Relaxed surfaces of Ge2SSe (P21/m)

Miller indices refer to the conventional cell with roughly a = 10.8 Å, b = 3.8 Å, c = 4.4 Å, beta = 90.3°. A slab's termination, or an adsorbate's site, needn't be the most stable one. Unless it was free, the lattice is the bulk crystal's, which may come from another functional.

A (100) slab (4 Ge, 2 S and 2 Se atoms), relaxed in r2SCAN+rVV10:
8
Lattice="3.785 0 0 0 4.3794 0 0 0 21.8223" pbc="T T F"
Ge 0.946 1.676 7.017
Se 2.839 4.335 7.149
S 0.946 2.15 9.359
Ge 2.839 3.716 9.629
Ge 0.946 0.428 12.194
S 2.839 1.994 12.463
Se 0.946 4.188 14.673
Ge 2.839 2.468 14.806

A (100) slab (8 Ge, 4 S and 4 Se atoms), relaxed in r2SCAN+rVV10 with the first 8 atoms held:
16
Lattice="3.785 0 0 0 4.3794 0 0 0 32.5703" pbc="T T F"
Ge 0.946 0.466 12.139
S 2.839 2.052 12.46
Se 0.946 4.251 14.669
Ge 2.839 2.503 14.872
Ge 0.946 1.523 17.698
Se 2.839 4.155 17.902
S 0.946 1.974 20.11
Ge 2.839 3.561 20.431
Ge 0.946 1.691 7.001
Se 2.839 4.35 7.131
S 0.946 2.164 9.345
Ge 2.839 3.731 9.615
Ge 0.946 0.295 22.956
S 2.839 1.862 23.225
Se 0.946 4.055 25.439
Ge 2.839 2.335 25.569
